Relaxed point defects in AlSc2Cu3O6 (R-3c)

Each is one defect in a periodic cell, named by the atoms that it adds and removes. Nearby atoms may have rearranged, and its site needn't be the most stable one. Unless it was free, the lattice is the bulk crystal's, which may come from another functional.

One O vacancy (Al8Cu24O47Sc16, charge +2), relaxed in r2SCAN:
95
Lattice="-10.7258 0 0 -5.3629 -9.2888 0 -5.3629 -3.0963 11.2954" pbc="T T T"
Al -10.755 -9.283 0.017
Al -8.017 -4.678 0.001
Al -2.664 -4.609 0.012
Sc -8.087 -7.74 0.121
Sc -10.718 -3.084 0.104
Sc -5.335 -3.122 0.166
O -9.123 -9.333 1.01
O -6.141 -7.918 0.988
O -11.57 -7.832 0.982
O -14.209 -6.071 0.982
O -8.881 -6.037 1.014
O -6.393 -4.706 1.02
O -11.749 -4.646 1.003
O -8.786 -3.162 0.953
O -3.453 -3.2 1.017
O -11.583 -1.355 0.967
O -6.298 -1.409 0.975
Cu -9.019 -9.404 2.838
Cu -6.056 -7.85 2.826
Cu -11.49 -7.7 2.816
Cu -14.334 -6.068 2.819
Cu -9.028 -6.085 2.839
Cu -11.675 -4.759 2.834
Cu -6.287 -4.747 2.848
Cu -3.44 -3.093 2.847
Cu -8.783 -3.043 2.782
Cu -11.753 -1.399 2.798
Cu -6.385 -1.441 2.812
Cu -14.83 -9.914 2.956
O -11.504 -7.624 4.646
O -6.141 -7.632 4.646
O -14.44 -6.149 4.648
O -8.842 -2.966 4.613
O -11.761 -1.512 4.63
O -6.39 -1.507 4.643
O -14.234 -9.408 4.65
O -8.89 -9.426 4.659
O -9.076 -6.158 4.655
O -11.559 -4.771 4.656
O -6.187 -4.773 4.667
O -3.479 -2.97 4.665
Al -13.396 -10.817 5.642
Sc -13.396 -7.736 5.556
Sc -8.034 -7.733 5.572
Sc -10.716 -3.088 5.587
Sc -5.354 -3.081 5.596
Al -8.043 -10.827 5.653
Sc -10.72 -9.278 5.74
Al -16.075 -6.183 5.659
Al -10.713 -6.186 5.651
Sc -13.404 -4.636 5.719
Sc -8.038 -4.64 5.708
Sc -16.07 -9.274 5.752
O -17.964 -9.394 6.632
O -12.357 -6.213 6.626
O -6.997 -6.214 6.642
O -9.915 -4.742 6.648
O -12.551 -2.942 6.639
O -7.207 -2.944 6.609
O -15.041 -10.864 6.65
O -9.678 -10.856 6.687
O -12.601 -9.39 6.654
O -15.228 -7.586 6.651
O -9.867 -7.592 6.658
O -15.277 -4.741 6.683
Cu -17.981 -9.25 8.444
Cu -12.4 -6.36 8.439
Cu -7.196 -2.977 8.42
Cu -9.705 -11.011 8.524
Cu -15.125 -10.932 8.484
Cu -12.629 -9.302 8.485
Cu -15.113 -7.621 8.479
Cu -9.766 -7.623 8.491
Cu -7.083 -6.28 8.471
Cu -15.272 -4.573 8.517
Cu -9.953 -4.65 8.479
Cu -12.487 -2.974 8.462
O -7.136 -3.056 10.243
O -15.263 -10.964 10.325
O -12.598 -9.223 10.327
O -17.92 -9.104 10.269
O -15.024 -7.678 10.316
O -9.676 -7.719 10.332
O -12.478 -6.429 10.268
O -7.177 -6.302 10.309
O -9.987 -4.553 10.32
O -12.401 -3.059 10.3
O -9.842 -11.07 10.4
O -15.257 -4.434 10.396
Sc -13.305 -4.779 10.989
Al -5.577 -3.088 11.129
Sc -18.677 -10.7 11.185
Sc -8.112 -4.656 11.187
Sc -10.716 -9.294 11.257
Sc -16.043 -9.25 11.255

One O vacancy (Al8Cu24O47Sc16, charge +1, atomic moments summing to 0.6 μB), relaxed in r2SCAN:
95
Lattice="-10.7258 0 0 -5.3629 -9.2888 0 -5.3629 -3.0963 11.2954" pbc="T T T"
Al -8.042 -4.667 0.007
Al -2.68 -4.638 0.01
Al -5.379 -0.006 0.008
Sc -13.361 -7.683 0.065
Sc -8.089 -7.743 0.101
Sc -10.733 -3.098 0.107
Sc -5.348 -3.123 0.119
O -9.104 -9.333 1.003
O -6.169 -7.896 0.977
O -11.518 -7.842 0.994
O -14.256 -6.056 0.997
O -8.902 -6.051 0.999
O -11.763 -4.677 0.996
O -6.401 -4.703 1.003
O -8.829 -3.203 0.979
O -3.47 -3.213 1.01
O -11.589 -1.378 0.974
O -6.227 -1.422 0.989
Cu -14.387 -9.484 2.688
Cu -9.022 -9.398 2.836
Cu -6.043 -7.812 2.814
Cu -11.518 -7.745 2.827
Cu -14.365 -6.121 2.828
Cu -9.024 -6.099 2.828
Cu -11.676 -4.764 2.829
Cu -6.285 -4.755 2.833
Cu -3.455 -3.105 2.843
Cu -8.825 -2.974 2.798
Cu -11.587 -1.379 2.815
Cu -6.403 -1.395 2.817
O -14.249 -9.409 4.613
O -6.149 -7.62 4.639
O -8.847 -2.963 4.63
O -11.75 -1.518 4.641
O -6.394 -1.503 4.649
O -8.891 -9.43 4.662
O -11.511 -7.63 4.655
O -14.442 -6.151 4.659
O -9.078 -6.165 4.652
O -11.564 -4.777 4.656
O -6.186 -4.772 4.659
O -3.475 -2.977 4.668
Al -13.409 -10.815 5.625
Sc -13.401 -7.741 5.554
Sc -8.032 -7.74 5.578
Sc -10.72 -3.089 5.587
Sc -5.357 -3.083 5.592
Al -18.762 -10.83 5.654
Sc -16.073 -9.281 5.695
Sc -10.719 -9.283 5.746
Al -16.08 -6.184 5.661
Al -10.719 -6.187 5.651
Sc -13.399 -4.641 5.732
Sc -8.038 -4.634 5.693
O -15.044 -10.851 6.637
O -17.959 -9.397 6.64
O -12.613 -9.391 6.643
O -15.235 -7.597 6.641
O -12.36 -6.217 6.643
O -7.002 -6.21 6.64
O -9.913 -4.748 6.641
O -7.207 -2.945 6.615
O -9.68 -10.86 6.685
O -9.869 -7.593 6.651
O -15.281 -4.743 6.677
O -12.553 -2.947 6.654
Cu -7.161 -2.986 8.432
Cu -9.709 -11.018 8.526
Cu -15.133 -10.935 8.467
Cu -17.997 -9.3 8.468
Cu -12.647 -9.296 8.473
Cu -15.13 -7.631 8.47
Cu -9.767 -7.629 8.481
Cu -12.44 -6.305 8.467
Cu -7.088 -6.295 8.471
Cu -9.952 -4.652 8.471
Cu -15.268 -4.587 8.515
Cu -12.501 -2.988 8.488
O -15.263 -10.984 10.301
O -17.978 -9.185 10.306
O -12.616 -9.201 10.31
O -15.046 -7.689 10.305
O -9.686 -7.727 10.314
O -12.538 -6.364 10.301
O -7.192 -6.332 10.307
O -9.964 -4.551 10.307
O -12.412 -3.063 10.331
O -7.099 -3.069 10.257
O -9.841 -11.066 10.396
O -15.265 -4.466 10.383
Sc -16.071 -9.274 11.206
Sc -10.732 -9.301 11.224
Sc -13.355 -4.72 11.158
Sc -8.093 -4.662 11.21
Al -5.531 -3.103 11.187

One Cu vacancy (Al8Cu23O48Sc16, charge -1), relaxed in r2SCAN:
95
Lattice="-10.7258 0 0 -5.3629 -9.2888 0 -5.3629 -3.0963 11.2954" pbc="T T T"
Al -10.722 -9.278 0.009
Al -2.688 -4.642 0.003
Sc -13.418 -7.731 0.084
Sc -10.721 -3.099 0.062
Sc -5.36 -3.096 0.062
O -14.447 -9.317 0.998
O -9.078 -9.293 0.992
O -11.533 -7.851 1.009
O -6.163 -7.86 0.973
O -8.912 -6.056 0.996
O -14.261 -6.048 0.993
O -11.77 -4.667 0.992
O -6.387 -4.641 1.003
O -8.839 -3.218 0.991
O -3.479 -3.203 0.997
O -11.56 -1.412 0.998
O -6.199 -1.404 0.993
Cu -14.378 -9.386 2.827
Cu -8.999 -9.383 2.822
Cu -6.142 -7.751 2.805
Cu -11.501 -7.733 2.842
Cu -14.363 -6.1 2.825
Cu -9.012 -6.097 2.82
Cu -11.677 -4.751 2.82
Cu -6.293 -4.733 2.824
Cu -8.813 -3.096 2.824
Cu -3.461 -3.098 2.824
Cu -6.296 -1.461 2.822
Cu -11.679 -1.443 2.826
O -6.171 -7.631 4.638
O -9.083 -6.165 4.648
O -11.559 -4.781 4.648
O -6.386 -1.551 4.644
O -14.276 -9.426 4.651
O -8.899 -9.435 4.654
O -11.523 -7.622 4.673
O -14.441 -6.19 4.657
O -6.199 -4.789 4.653
O -8.838 -2.973 4.656
O -3.479 -2.991 4.651
O -11.771 -1.528 4.654
Sc -8.055 -7.752 5.564
Al -16.085 -6.204 5.637
Al -10.723 -6.191 5.649
Sc -10.72 -3.094 5.584
Sc -5.36 -3.096 5.584
Al -2.689 -1.551 5.644
Al -13.389 -10.81 5.673
Sc -16.092 -9.286 5.706
Sc -13.385 -7.789 5.675
Sc -13.406 -4.662 5.69
Sc -8.042 -4.642 5.705
Sc -10.771 -9.296 5.781
O -15.061 -10.861 6.643
O -9.676 -10.876 6.649
O -17.977 -9.403 6.64
O -12.597 -9.403 6.614
O -9.871 -7.592 6.645
O -7.009 -6.222 6.633
O -15.284 -4.767 6.637
O -9.919 -4.754 6.641
O -12.565 -2.966 6.638
O -7.197 -2.972 6.644
O -15.267 -7.604 6.651
O -12.359 -6.199 6.653
Cu -15.217 -10.975 8.461
Cu -9.701 -10.999 8.475
Cu -17.992 -9.286 8.471
Cu -15.218 -7.605 8.48
Cu -9.704 -7.578 8.468
Cu -7.096 -6.291 8.469
Cu -12.447 -6.193 8.479
Cu -15.305 -4.652 8.469
Cu -9.941 -4.633 8.473
Cu -7.09 -3.095 8.463
Cu -12.457 -3 8.473
O -15.268 -10.974 10.29
O -9.872 -10.985 10.298
O -17.976 -9.174 10.303
O -12.599 -9.175 10.332
O -15.061 -7.716 10.298
O -9.676 -7.702 10.294
O -12.561 -6.316 10.299
O -7.204 -6.323 10.304
O -15.284 -4.535 10.301
O -9.921 -4.521 10.305
O -12.371 -3.066 10.309
O -6.997 -3.09 10.289
Sc -16.09 -9.292 11.236
Sc -10.771 -9.28 11.163
Sc -13.405 -4.644 11.238
Sc -13.389 -10.791 11.267
Al -13.391 -7.766 11.271
Sc -8.045 -4.627 11.253
Al -16.087 -3.098 11.294

One interstitial O atom (Al8Cu24O49Sc16, charge -1, atomic moments summing to 1 μB), loosely relaxed in r2SCAN:
97
Lattice="-10.7258 0 0 -5.3629 -9.2888 0 -5.3629 -3.0963 11.2954" pbc="T T T"
Sc -8.036 -7.727 0.106
Sc -10.72 -3.107 0.109
Sc -5.377 -3.096 0.114
Sc -13.401 -7.746 0.537
O -14.51 -9.46 0.971
O -9.064 -9.333 0.991
O -11.361 -7.813 0.969
O -6.146 -7.839 0.982
O -8.91 -6.032 0.956
O -14.339 -5.949 0.968
O -11.759 -4.694 0.978
O -6.409 -4.694 0.954
O -8.816 -3.194 0.96
O -3.471 -3.177 0.981
O -11.602 -1.415 0.988
O -6.232 -1.394 0.982
Cu -14.483 -9.541 2.816
Cu -9.015 -9.385 2.829
O -13.321 -7.872 2.814
Cu -11.307 -7.715 2.812
Cu -6.146 -7.738 2.815
Cu -9.03 -6.092 2.791
Cu -14.444 -5.949 2.814
Cu -6.268 -4.765 2.792
Cu -11.679 -4.734 2.812
Cu -8.817 -3.075 2.794
Cu -3.465 -3.142 2.826
Cu -6.302 -1.466 2.814
Cu -11.661 -1.418 2.829
O -6.144 -7.646 4.649
O -9.062 -6.14 4.63
O -11.588 -4.789 4.644
O -6.237 -4.776 4.638
O -8.835 -3.01 4.632
O -6.401 -1.492 4.646
O -14.366 -9.546 4.658
O -8.913 -9.444 4.664
O -11.363 -7.646 4.654
O -14.492 -6.039 4.659
O -3.454 -2.989 4.665
O -11.773 -1.492 4.665
Sc -13.401 -7.748 5.089
Sc -8.04 -7.749 5.515
Sc -10.742 -3.091 5.518
Sc -5.352 -3.087 5.508
Al -10.711 -6.193 5.646
Al -5.359 -6.179 5.641
Al -8.058 -1.552 5.642
Al -18.773 -10.839 5.661
Sc -8.04 -4.643 5.736
Sc -16.075 -9.281 5.833
Sc -10.741 -9.275 5.828
Sc -13.414 -4.666 5.81
O -12.671 -9.346 6.561
O -15.174 -7.578 6.567
O -9.825 -7.576 6.65
O -12.381 -6.293 6.562
O -6.998 -6.237 6.63
O -15.337 -4.718 6.648
O -9.943 -4.749 6.63
O -7.188 -2.939 6.627
O -15.058 -10.923 6.651
O -9.687 -10.881 6.675
O -17.999 -9.392 6.673
O -12.547 -2.945 6.676
Cu -12.702 -9.229 8.401
Cu -15.055 -7.605 8.403
Cu -12.473 -6.378 8.4
Cu -15.101 -10.996 8.461
Cu -9.692 -10.964 8.521
Cu -18.065 -9.345 8.518
Cu -9.744 -7.582 8.461
Cu -7.086 -6.3 8.461
Cu -15.374 -4.642 8.459
Cu -9.959 -4.641 8.46
Cu -7.091 -2.985 8.458
Cu -12.474 -2.903 8.522
O -12.627 -9.184 10.247
O -15.044 -7.686 10.248
O -12.547 -6.338 10.245
O -15.188 -10.997 10.271
O -9.695 -7.653 10.273
O -7.188 -6.345 10.29
O -15.339 -4.567 10.271
O -9.948 -4.531 10.29
O -7.002 -3.052 10.287
O -9.809 -11.001 10.358
O -18.028 -9.226 10.353
O -12.386 -2.986 10.362
Sc -16.105 -9.293 11.087
Sc -10.7 -9.295 11.11
Sc -13.408 -4.623 11.094
Sc -8.048 -4.644 11.18
Al -16.078 -12.376 11.278
Al -13.404 -7.737 11.258
Al -8.056 -7.737 11.28
Al -5.368 -3.106 11.274

One interstitial Sc atom (Al8Cu24O48Sc17, charge +3), loosely relaxed in r2SCAN:
97
Lattice="-10.7258 0 0 -5.3629 -9.2888 0 -5.3629 -3.0963 11.2954" pbc="T T T"
Sc -13.453 -7.701 0.025
Sc -10.738 -3.06 0.043
Sc -5.358 -3.05 0.001
O -14.468 -9.288 0.984
O -6.202 -7.82 0.969
O -14.287 -6.016 0.977
O -11.774 -4.649 0.959
O -6.435 -4.618 0.959
O -8.827 -3.178 0.964
O -3.5 -3.181 0.978
O -11.582 -1.387 0.99
O -6.21 -1.375 0.978
O -9.151 -9.169 1.12
O -11.508 -7.777 1.14
O -9.083 -6.291 1.19
Sc -9.965 -7.565 2.621
Cu -8.786 -9.865 2.83
Cu -14.397 -9.392 2.807
Cu -12.542 -7.808 2.827
Cu -6.136 -7.746 2.801
Cu -14.379 -6.121 2.8
Cu -8.608 -5.352 2.834
Cu -11.679 -4.715 2.782
Cu -6.24 -4.687 2.783
Cu -3.461 -3.134 2.805
Cu -8.787 -2.961 2.785
Cu -11.66 -1.465 2.815
Cu -6.312 -1.484 2.804
O -11.432 -7.7 4.427
O -9.088 -6.332 4.43
O -14.227 -9.455 4.624
O -8.854 -9.462 4.629
O -6.143 -7.664 4.631
O -14.417 -6.212 4.621
O -11.526 -4.81 4.597
O -6.154 -4.804 4.603
O -8.831 -2.987 4.61
O -3.454 -3.022 4.629
O -11.735 -1.57 4.638
O -6.372 -1.564 4.632
Sc -13.397 -7.781 5.611
Sc -8 -7.785 5.623
Al -16.062 -6.228 5.62
Al -10.693 -6.23 5.561
Sc -8.004 -4.665 5.647
Sc -10.696 -3.131 5.605
Sc -5.329 -3.135 5.599
Al -13.372 -1.596 5.649
Al -8.016 -1.58 5.63
Sc -16.063 -9.328 5.693
Sc -10.698 -9.344 5.705
Sc -13.378 -4.68 5.685
O -15.016 -10.89 6.633
O -9.657 -10.891 6.627
O -17.942 -9.444 6.628
O -12.575 -9.432 6.627
O -15.216 -7.637 6.63
O -9.879 -7.625 6.565
O -12.309 -6.277 6.554
O -6.993 -6.227 6.602
O -15.253 -4.804 6.62
O -9.86 -4.832 6.57
O -12.538 -3.006 6.638
O -7.193 -3.015 6.609
Cu -9.777 -7.611 8.415
Cu -12.397 -6.289 8.393
Cu -7.113 -6.249 8.44
Cu -9.887 -4.666 8.428
Cu -15.312 -4.646 8.449
Cu -7.116 -3.048 8.443
Cu -15.14 -10.951 8.464
Cu -9.755 -10.943 8.458
Cu -18.006 -9.306 8.452
Cu -12.679 -9.263 8.461
Cu -15.092 -7.662 8.465
Cu -12.445 -2.975 8.472
O -12.55 -6.248 10.226
O -15.288 -10.966 10.307
O -9.905 -10.945 10.289
O -18.007 -9.154 10.28
O -12.675 -9.116 10.314
O -15.02 -7.705 10.318
O -9.703 -7.685 10.26
O -7.214 -6.288 10.28
O -15.306 -4.501 10.283
O -9.904 -4.471 10.287
O -7.031 -3.063 10.282
O -12.366 -2.996 10.318
Sc -16.126 -9.238 11.116
Sc -13.405 -10.813 11.246
Sc -10.743 -9.255 11.203
Al -13.366 -7.61 11.192
Sc -13.418 -4.586 11.18
Sc -8.043 -4.633 11.211
Al -16.109 -12.372 11.278
Al -10.748 -12.356 11.281
Al -8.065 -7.707 11.266

One interstitial Sc atom (Al8Cu24O48Sc17, charge +2, atomic moments summing to 0.7 μB), loosely relaxed in r2SCAN:
97
Lattice="-10.7258 0 0 -5.3629 -9.2888 0 -5.3629 -3.0963 11.2954" pbc="T T T"
Sc -5.368 -3.054 0.016
Sc -10.737 -3.074 0.066
Sc -13.456 -7.708 0.235
O -6.433 -4.634 0.943
O -8.818 -3.183 0.95
O -14.502 -9.375 0.965
O -6.19 -7.82 0.966
O -14.346 -5.956 0.961
O -11.779 -4.664 0.963
O -3.503 -3.174 0.98
O -11.595 -1.398 0.993
O -6.22 -1.377 0.971
O -9.115 -9.195 1.11
O -11.413 -7.785 1.142
O -9.055 -6.274 1.176
Sc -9.943 -7.556 2.637
Cu -8.76 -9.857 2.836
Cu -14.384 -9.375 2.807
Cu -12.545 -7.777 2.82
Cu -6.129 -7.746 2.802
Cu -14.377 -6.139 2.798
Cu -8.568 -5.356 2.819
Cu -11.705 -4.739 2.788
Cu -6.214 -4.699 2.772
Cu -3.467 -3.143 2.814
Cu -8.796 -2.956 2.778
Cu -11.646 -1.455 2.826
Cu -6.336 -1.469 2.799
O -11.326 -7.698 4.39
O -9.05 -6.294 4.449
O -14.291 -9.516 4.643
O -8.85 -9.461 4.638
O -6.14 -7.665 4.637
O -14.46 -6.128 4.64
O -11.539 -4.811 4.605
O -6.17 -4.792 4.603
O -8.839 -2.997 4.61
O -3.447 -3.018 4.644
O -6.381 -1.549 4.629
O -11.742 -1.556 4.655
Sc -13.405 -7.775 5.399
Sc -7.989 -7.786 5.623
Al -16.067 -6.213 5.629
Al -10.687 -6.228 5.561
Sc -8.014 -4.662 5.641
Sc -10.709 -3.127 5.59
Sc -5.335 -3.122 5.58
Al -8.03 -1.578 5.636
Sc -16.058 -9.323 5.748
Sc -10.706 -9.332 5.721
Sc -13.386 -4.685 5.732
Al -13.374 -1.592 5.662
O -12.322 -6.325 6.513
O -9.665 -10.883 6.639
O -12.597 -9.394 6.586
O -15.189 -7.621 6.602
O -9.863 -7.614 6.565
O -6.992 -6.222 6.609
O -15.281 -4.774 6.632
O -9.874 -4.826 6.575
O -7.194 -3.002 6.606
O -15.026 -10.917 6.652
O -17.954 -9.438 6.658
O -12.539 -2.997 6.663
Cu -12.686 -9.233 8.424
Cu -15.069 -7.654 8.442
Cu -9.779 -7.597 8.407
Cu -12.405 -6.348 8.359
Cu -7.103 -6.246 8.447
Cu -9.896 -4.657 8.43
Cu -15.345 -4.65 8.45
Cu -7.114 -3.046 8.44
Cu -15.138 -10.983 8.473
Cu -9.731 -10.944 8.479
Cu -18.026 -9.335 8.489
Cu -12.448 -2.929 8.502
O -9.707 -7.659 10.241
O -12.548 -6.264 10.2
O -15.263 -10.976 10.307
O -9.872 -10.963 10.313
O -18.024 -9.19 10.32
O -12.677 -9.123 10.284
O -15.024 -7.712 10.302
O -7.211 -6.3 10.286
O -15.331 -4.532 10.271
O -9.913 -4.474 10.288
O -7.026 -3.067 10.278
O -12.376 -2.957 10.352
Sc -16.129 -9.255 11.102
Sc -10.73 -9.262 11.146
Sc -13.423 -4.583 11.13
Al -13.367 -7.621 11.18
Sc -8.047 -4.634 11.214
Al -16.104 -12.368 11.285
Al -10.747 -12.371 11.274
Sc -13.39 -10.813 11.255
Al -8.073 -7.711 11.262

One interstitial Al atom (Al9Cu24O48Sc16, charge +3), loosely relaxed in r2SCAN:
97
Lattice="-10.7258 0 0 -5.3629 -9.2888 0 -5.3629 -3.0963 11.2954" pbc="T T T"
Sc -13.452 -7.745 0.024
Sc -5.354 -6.185 0.036
Al -13.415 -4.654 0.016
Al -10.719 -0.015 0.017
Sc -10.715 -3.098 0.127
Sc -5.354 -3.105 0.086
O -6.261 -7.872 0.946
O -11.726 -4.751 0.948
O -14.441 -9.295 1.014
O -9.098 -9.14 1.041
O -11.423 -7.789 1.038
O -9.016 -6.299 1.026
O -14.229 -6.075 1.026
O -6.445 -4.669 1.025
O -8.823 -3.253 1.017
O -3.463 -3.209 1.019
O -11.574 -1.413 1.012
O -6.174 -1.368 0.989
Al -9.816 -7.691 1.872
Cu -14.269 -9.279 2.833
Cu -6.227 -7.735 2.786
Cu -11.657 -4.803 2.789
Cu -8.776 -3.146 2.841
Cu -3.43 -3.057 2.837
Cu -11.734 -1.453 2.827
Cu -6.301 -1.413 2.82
Cu -8.843 -9.634 2.876
Cu -11.967 -7.733 2.904
Cu -14.285 -6.197 2.852
Cu -8.848 -5.805 2.892
Cu -6.381 -4.742 2.853
O -14.225 -9.395 4.647
O -6.192 -7.616 4.617
O -11.567 -4.793 4.618
O -8.836 -2.99 4.646
O -11.779 -1.533 4.638
O -6.389 -1.509 4.64
O -8.887 -9.437 4.679
O -11.562 -7.632 4.684
O -14.44 -6.186 4.666
O -9.073 -6.151 4.673
O -6.214 -4.779 4.661
O -3.482 -2.975 4.652
Al -13.403 -10.829 5.627
Sc -8.042 -7.734 5.632
Al -5.372 -6.191 5.641
Sc -10.728 -3.101 5.569
Sc -5.359 -3.094 5.592
Sc -16.097 -9.285 5.655
Sc -10.728 -9.292 5.748
Sc -13.422 -7.734 5.695
Al -10.735 -6.181 5.655
Sc -13.411 -4.644 5.709
Al -13.404 -1.558 5.676
Sc -8.04 -4.633 5.775
O -15.055 -10.85 6.596
O -17.956 -9.407 6.628
O -15.289 -7.61 6.646
O -15.287 -4.759 6.649
O -9.938 -4.746 6.648
O -12.558 -2.965 6.64
O -7.194 -2.937 6.628
O -9.685 -10.866 6.664
O -12.606 -9.416 6.658
O -9.894 -7.592 6.657
O -12.365 -6.189 6.66
O -7.003 -6.217 6.66
Cu -15.174 -10.973 8.407
Cu -18.053 -9.294 8.436
Cu -7.049 -3.054 8.432
Cu -9.774 -10.936 8.492
Cu -12.613 -9.238 8.467
Cu -15.123 -7.593 8.463
Cu -9.792 -7.635 8.496
Cu -7.08 -6.287 8.488
Cu -12.43 -6.244 8.482
Cu -15.3 -4.653 8.485
Cu -9.922 -4.667 8.473
Cu -12.486 -2.994 8.464
O -15.291 -11.019 10.243
O -9.907 -10.962 10.33
O -18.053 -9.186 10.261
O -12.592 -9.099 10.299
O -14.989 -7.687 10.301
O -9.702 -7.72 10.342
O -12.532 -6.284 10.314
O -7.182 -6.344 10.327
O -15.274 -4.548 10.332
O -9.881 -4.537 10.317
O -6.967 -3.172 10.252
O -12.388 -3.055 10.305
Sc -16.145 -9.22 10.901
Sc -13.316 -10.856 10.963
Sc -8.011 -4.701 11.226
Al -10.763 -3.161 11.165
Al -13.364 -7.677 11.251
Sc -13.416 -4.642 11.254

One interstitial Al atom (Al9Cu24O48Sc16, charge +2, atomic moments summing to 0.7 μB), loosely relaxed in r2SCAN:
97
Lattice="-10.7258 0 0 -5.3629 -9.2888 0 -5.3629 -3.0963 11.2954" pbc="T T T"
Sc -13.428 -7.747 0.047
Sc -5.349 -6.193 0.028
Al -2.689 -4.65 0.012
Al -10.716 -0.013 0.014
Sc -10.723 -3.099 0.116
Sc -5.36 -3.107 0.087
O -6.255 -7.873 0.94
O -11.731 -4.744 0.946
O -14.44 -9.299 1.013
O -9.096 -9.154 0.99
O -11.416 -7.796 0.999
O -9 -6.278 0.973
O -14.23 -6.071 1.025
O -6.443 -4.677 1.025
O -8.831 -3.255 1.014
O -3.469 -3.214 1.02
O -11.568 -1.412 1.011
O -6.178 -1.373 0.988
Al -9.794 -7.684 1.916
Cu -14.266 -9.28 2.833
Cu -6.236 -7.733 2.781
Cu -11.647 -4.822 2.789
Cu -8.781 -3.141 2.839
Cu -3.437 -3.062 2.841
Cu -11.734 -1.448 2.827
Cu -6.292 -1.404 2.82
Cu -8.831 -9.671 2.864
Cu -11.99 -7.73 2.904
Cu -14.283 -6.193 2.853
Cu -8.827 -5.757 2.896
Cu -6.376 -4.749 2.855
O -14.226 -9.395 4.648
O -6.187 -7.615 4.614
O -11.571 -4.794 4.624
O -8.833 -2.987 4.648
O -11.778 -1.534 4.641
O -6.389 -1.514 4.64
O -8.878 -9.462 4.694
O -11.581 -7.626 4.713
O -14.443 -6.183 4.67
O -9.067 -6.121 4.706
O -6.212 -4.778 4.669
O -3.484 -2.982 4.66
Al -13.402 -10.83 5.626
Sc -8.055 -7.734 5.589
Al -5.373 -6.192 5.645
Sc -10.727 -3.101 5.56
Sc -5.359 -3.093 5.599
Al -18.77 -10.844 5.685
Sc -16.1 -9.284 5.654
Sc -10.722 -9.284 5.72
Sc -13.416 -7.733 5.691
Al -10.734 -6.181 5.662
Sc -13.412 -4.645 5.711
Sc -8.045 -4.64 5.781
O -15.056 -10.849 6.585
O -17.95 -9.399 6.632
O -15.29 -7.612 6.643
O -12.558 -2.962 6.64
O -7.196 -2.935 6.631
O -9.692 -10.87 6.673
O -12.603 -9.421 6.652
O -9.89 -7.596 6.657
O -12.369 -6.179 6.675
O -7.003 -6.228 6.659
O -15.288 -4.76 6.654
O -9.95 -4.732 6.658
Cu -15.174 -10.965 8.389
Cu -18.039 -9.282 8.439
Cu -7.049 -3.047 8.435
Cu -9.776 -10.937 8.498
Cu -12.604 -9.248 8.459
Cu -15.135 -7.594 8.46
Cu -9.79 -7.638 8.494
Cu -7.083 -6.288 8.488
Cu -12.436 -6.244 8.494
Cu -15.3 -4.654 8.488
Cu -9.939 -4.664 8.478
Cu -12.488 -3.001 8.465
O -15.29 -11.017 10.211
O -9.892 -10.965 10.334
O -18.05 -9.184 10.264
O -12.579 -9.103 10.287
O -14.999 -7.682 10.292
O -9.703 -7.72 10.339
O -12.541 -6.299 10.324
O -7.193 -6.332 10.328
O -15.272 -4.548 10.331
O -9.892 -4.547 10.316
O -6.966 -3.172 10.254
O -12.39 -3.066 10.302
Sc -16.133 -9.232 10.92
Sc -13.33 -10.851 10.972
Al -10.755 -3.148 11.172
Al -13.379 -7.703 11.264
Sc -8.027 -4.68 11.253
Sc -13.414 -4.647 11.256

O in place of one Cu atom (Al8Cu23O49Sc16, charge -1), loosely relaxed in r2SCAN:
96
Lattice="-10.7258 0 0 -5.3629 -9.2888 0 -5.3629 -3.0963 11.2954" pbc="T T T"
Al -13.382 -4.64 0.012
Al -8.052 -4.599 0.004
Al -10.702 0.001 -0.001
Al -5.355 -0.005 0.006
Sc -8.033 -7.781 0.128
Sc -13.4 -7.732 0.132
Sc -10.719 -3.089 0.116
Sc -5.337 -3.109 0.081
O -6.387 -4.691 0.945
O -14.429 -9.342 1.007
O -9.071 -9.343 1.003
O -11.489 -7.844 1.007
O -6.131 -7.839 0.965
O -14.262 -6.039 0.975
O -8.872 -6.044 0.965
O -11.746 -4.691 0.997
O -8.821 -3.191 1.007
O -3.44 -3.181 1.008
O -11.573 -1.391 0.999
O -6.196 -1.411 0.991
Cu -14.394 -9.402 2.829
Cu -9.008 -9.412 2.836
Cu -11.49 -7.739 2.838
Cu -6.135 -7.736 2.801
Cu -14.392 -6.096 2.808
Cu -8.989 -6.083 2.802
Cu -11.679 -4.762 2.824
Cu -6.309 -4.776 2.784
Cu -8.812 -3.084 2.836
Cu -3.451 -3.088 2.831
Cu -6.305 -1.468 2.819
Cu -11.699 -1.437 2.829
O -14.325 -9.44 4.646
O -6.195 -7.642 4.636
O -14.468 -6.187 4.642
O -9.101 -6.168 4.633
O -6.229 -4.797 4.624
O -6.411 -1.559 4.638
O -8.931 -9.445 4.663
O -11.537 -7.632 4.665
O -11.587 -4.789 4.651
O -8.863 -2.981 4.662
O -3.496 -3.002 4.656
O -11.797 -1.531 4.657
Sc -13.41 -7.794 5.642
Sc -8.086 -7.76 5.56
Al -10.746 -6.202 5.642
Al -5.385 -6.207 5.625
Sc -10.749 -3.099 5.584
Sc -5.385 -3.106 5.565
Al -13.422 -10.821 5.665
Sc -16.119 -9.295 5.728
Sc -13.433 -4.674 5.712
Sc -8.061 -4.65 5.709
Al -2.715 -1.558 5.65
Sc -10.804 -9.302 5.814
O -9.706 -10.893 6.648
O -18.007 -9.408 6.644
O -12.648 -9.406 6.571
O -15.287 -7.603 6.645
O -9.893 -7.593 6.648
O -12.383 -6.217 6.648
O -7.031 -6.23 6.626
O -15.317 -4.773 6.632
O -9.942 -4.765 6.634
O -12.587 -2.973 6.641
O -7.216 -2.979 6.642
O -15.089 -10.875 6.652
Cu -15.21 -10.996 8.475
Cu -9.711 -11.023 8.476
Cu -18 -9.298 8.475
Cu -15.228 -7.574 8.479
Cu -9.708 -7.559 8.476
Cu -7.086 -6.298 8.465
Cu -12.438 -6.25 8.478
Cu -15.331 -4.659 8.468
Cu -9.958 -4.654 8.467
Cu -7.091 -3.067 8.467
Cu -12.46 -2.989 8.475
O -11.687 -8.991 9.278
O -15.228 -11.004 10.31
O -9.805 -11.035 10.309
O -17.958 -9.189 10.307
O -12.776 -9.192 10.282
O -15.065 -7.67 10.306
O -9.588 -7.637 10.308
O -12.553 -6.32 10.307
O -7.152 -6.329 10.306
O -15.289 -4.548 10.306
O -9.922 -4.534 10.3
O -12.353 -3.05 10.311
O -6.994 -3.056 10.298
Sc -10.724 -9.283 11.041
Sc -16.067 -9.293 11.168
Sc -8.028 -4.655 11.181
Sc -13.389 -4.628 11.191
